Relaxed structures from a DFT study of these cases:
- butanethiol adsorbed on dried amorphous SiO2, with strained, exposed Si and 1.4 free OH per nm²
- the reaction BuSH → SBu* + H* (by S-H scission, opening one of the surface's Si-O bonds; BuSH = butanethiol) on dried amorphous SiO2, with strained, exposed Si and 1.4 free OH per nm²

They can include metastable forms and reference structures, such as a clean host or a free molecule. Learned potentials proposed many of the starting structures, and made any amorphous part.

A slab (H8O58Si29), relaxed in r2SCAN+rVV10 with the first 34 atoms held:
95
Lattice="12.0481 0 0 -0.1842 12.0409 0 0 0 30" pbc="T T F"
H 6.495 8.504 6
H 1.397 2.37 6.221
H 5.891 4.253 6.189
H 11.44 11.547 6.235
O 0.269 11.591 6.618
O 0.771 2.226 6.933
O 8.161 3.645 7.092
H 10.633 4.226 7.212
Si 6.606 3.958 7.436
Si 6.571 8.685 7.449
Si 0.771 0.764 7.654
O 7.192 10.182 7.744
H 2.94 4.14 7.884
Si 9.444 3.98 8.027
O 5.941 2.668 8.148
O 7.549 7.546 8.092
O 5.076 8.57 8.086
O 2.237 0.405 8.21
O 6.488 5.182 8.481
O 9.145 0.083 8.704
O 11.695 0.874 8.784
O 9.067 5.368 8.81
O 3.884 10.753 8.875
O 9.703 2.679 8.951
Si 7.654 6.183 8.968
Si 7.948 10.878 9.001
Si 3.326 0.06 9.346
Si 10.2 1.178 9.301
Si 4.285 9.267 9.312
O 8.806 9.659 9.647
O 2.968 8.441 9.835
O 6.863 11.426 10.101
O 5.329 9.28 10.562
O 2.308 11.819 10.685
Si 2.978 4.293 9.356
O 3.065 5.886 9.526
Si 5.341 2.506 9.635
O 4.483 1.143 9.652
O 4.335 3.699 10.004
O 1.747 3.64 10.209
O 6.593 2.646 10.647
O 7.392 6.403 10.552
Si 2.863 7.042 10.606
O 10.465 1.076 10.869
O 1.407 6.806 11.283
Si 9.11 9.527 11.276
O 9.171 3.244 11.543
O 4.098 7.123 11.667
O 10.525 10.166 11.727
Si 7.07 11.623 11.682
Si 7.735 2.517 11.758
Si 1.369 3.321 11.767
O 9.016 7.996 11.784
O 8.115 0.938 11.855
Si 10.457 2.296 11.923
O 11.811 3.158 11.878
Si 7.742 7.005 12.012
Si 5.054 8.419 11.955
O 7.954 10.337 12.084
Si 2.03 0.293 12.163
O 2.093 1.932 12.231
O 6.458 7.87 12.525
O 0.316 11.908 12.5
O 5.793 11.924 12.645
O 1.783 4.629 12.68
Si 1.205 6.167 12.764
O 4.317 9.386 13.013
Si 11.336 10.758 13.011
O 8.072 5.894 13.143
O 7.219 2.969 13.193
O 10.214 1.585 13.332
O 2.828 11.636 13.254
O 11.743 6.12 13.353
O 0.221 9.548 13.558
O 1.946 7.297 13.699
Si 3.613 10.436 14.022
O 10.257 11.322 14.146
Si 9.333 0.518 14.23
Si 6.263 0.079 14.279
O 7.695 11.707 14.318
Si 1.202 8.58 14.417
Si 7.538 2.647 14.755
Si 8.261 5.686 14.764
O 2.473 9.558 14.866
O 4.858 11.168 14.865
O 6.256 1.574 14.988
Si 11.403 6.348 14.952
O 9.798 6.157 15.101
O 8.818 1.74 15.243
O 7.843 4.169 15.277
O 0.101 7.783 15.379
H 7.286 7.573 15.461
O 7.235 6.625 15.591
O 0.009 5.183 15.871
H 0.851 5.368 16.289
